Relaxed surfaces of Nb3Te2 (I4/mmm)

Miller indices refer to the conventional cell with roughly a = 3.5 Å, c = 18.9 Å. A slab's termination, or an adsorbate's site, needn't be the most stable one. Unless it was free, the lattice is the bulk crystal's, which may come from another functional.

A (001) slab (3 Nb and 2 Te atoms), relaxed in r2SCAN:
5
Lattice="3.5142 0 0 0 3.5142 0 0 0 20.7535" pbc="T T F"
Te 0 0 7.39
Nb 1.757 1.757 8.865
Nb 0 0 10.377
Nb 1.757 1.757 11.889
Te 0 0 13.364

A (001) slab with N added as an adsorbate (1 N, 12 Nb and 8 Te atoms), relaxed in r2SCAN with the first 12 atoms held:
21
Lattice="7.0283 0 0 0 7.0283 0 0 0 20.7535" pbc="T T F"
Te 0 0 6.14
Te 3.514 0 6.14
Te 0 3.514 6.14
Te 3.514 3.514 6.14
Nb 1.757 1.757 7.615
Nb 5.271 1.757 7.615
Nb 1.757 5.271 7.615
Nb 5.271 5.271 7.615
Nb 0 0 9.127
Nb 3.514 0 9.127
Nb 0 3.514 9.127
Nb 3.514 3.514 9.127
Nb 1.757 1.713 10.613
Nb 1.757 5.315 10.613
Nb 5.271 1.724 10.682
Nb 5.271 5.304 10.682
N 1.757 0 11.769
Te 0.013 3.514 12.081
Te 3.501 3.514 12.081
Te 3.838 0 12.466
Te 6.705 0 12.466

A (001) slab with N added as an adsorbate (1 N, 12 Nb and 8 Te atoms), relaxed in r2SCAN with the first 12 atoms held:
21
Lattice="7.0283 0 0 0 7.0283 0 0 0 20.7535" pbc="T T F"
Te 0 0 6.14
Te 3.514 0 6.14
Te 0 3.514 6.14
Te 3.514 3.514 6.14
Nb 1.757 1.757 7.615
Nb 5.271 1.757 7.615
Nb 1.757 5.271 7.615
Nb 5.271 5.271 7.615
Nb 0 0 9.127
Nb 3.514 0 9.127
Nb 0 3.514 9.127
Nb 3.514 3.514 9.127
Nb 5.243 5.243 10.552
Nb 5.255 1.721 10.662
Nb 1.75 1.75 10.731
Nb 1.721 5.255 10.662
Te 3.54 3.54 12.113
Te 6.877 3.625 12.103
Te 3.625 6.877 12.103
Te 0.02 0.02 12.194
N 1.505 1.505 12.585

A (001) slab with N added as an adsorbate (1 N, 12 Nb and 8 Te atoms), relaxed in r2SCAN with the first 12 atoms held:
21
Lattice="7.0283 0 0 0 7.0283 0 0 0 20.7535" pbc="T T F"
Te 0 0 6.14
Te 3.514 0 6.14
Te 0 3.514 6.14
Te 3.514 3.514 6.14
Nb 1.757 1.757 7.615
Nb 5.271 1.757 7.615
Nb 1.757 5.271 7.615
Nb 5.271 5.271 7.615
Nb 0 0 9.127
Nb 3.514 0 9.127
Nb 0 3.514 9.127
Nb 3.514 3.514 9.127
Nb 5.271 5.271 10.575
Nb 5.271 1.757 10.667
Nb 1.757 5.271 10.667
Nb 1.757 1.757 10.758
Te 3.597 3.597 12.124
Te 6.946 3.597 12.124
Te 3.597 6.946 12.124
Te 6.946 6.946 12.124
N 1.757 1.757 12.582

A (001) slab (12 Nb and 8 Te atoms), relaxed in r2SCAN with the first 12 atoms held:
20
Lattice="7.0283 0 0 0 7.0283 0 0 0 20.7535" pbc="T T F"
Te 0 0 6.14
Te 3.514 0 6.14
Te 0 3.514 6.14
Te 3.514 3.514 6.14
Nb 1.757 1.757 7.615
Nb 5.271 1.757 7.615
Nb 1.757 5.271 7.615
Nb 5.271 5.271 7.615
Nb 0 0 9.127
Nb 3.514 0 9.127
Nb 0 3.514 9.127
Nb 3.514 3.514 9.127
Nb 1.757 1.755 10.637
Nb 5.271 1.758 10.637
Nb 1.757 5.273 10.637
Nb 5.271 5.271 10.637
Te 0 0 12.106
Te 3.514 0 12.106
Te 0 3.514 12.106
Te 3.514 3.514 12.106
